Relaxed crystal structures

Ti5Hg3 (P4/mmm), relaxed in r2SCAN:
{"group": "P4/mmm", "cell": {"a": 2.937, "c": 16.881}, "sites": [["Ti", "1a", 0, 0, 0], ["Ti", "2g", 0, 0, 0.2555], ["Ti", "2h", 0.5, 0.5, 0.3695], ["Hg", "1b", 0, 0, 0.5], ["Hg", "2h", 0.5, 0.5, 0.1256]]}

Ti5Hg3 (Cmmm), relaxed in r2SCAN:
{"group": "Cmmm", "cell": {"a": 8.223, "b": 8.665, "c": 4.118}, "sites": [["Hg", "2a", 0, 0, 0], ["Hg", "4h", 0.2647, 0, 0.5], ["Ti", "2b", 0.5, 0, 0], ["Ti", "4e", 0.25, 0.25, 0], ["Ti", "4j", 0, 0.2421, 0.5]]}
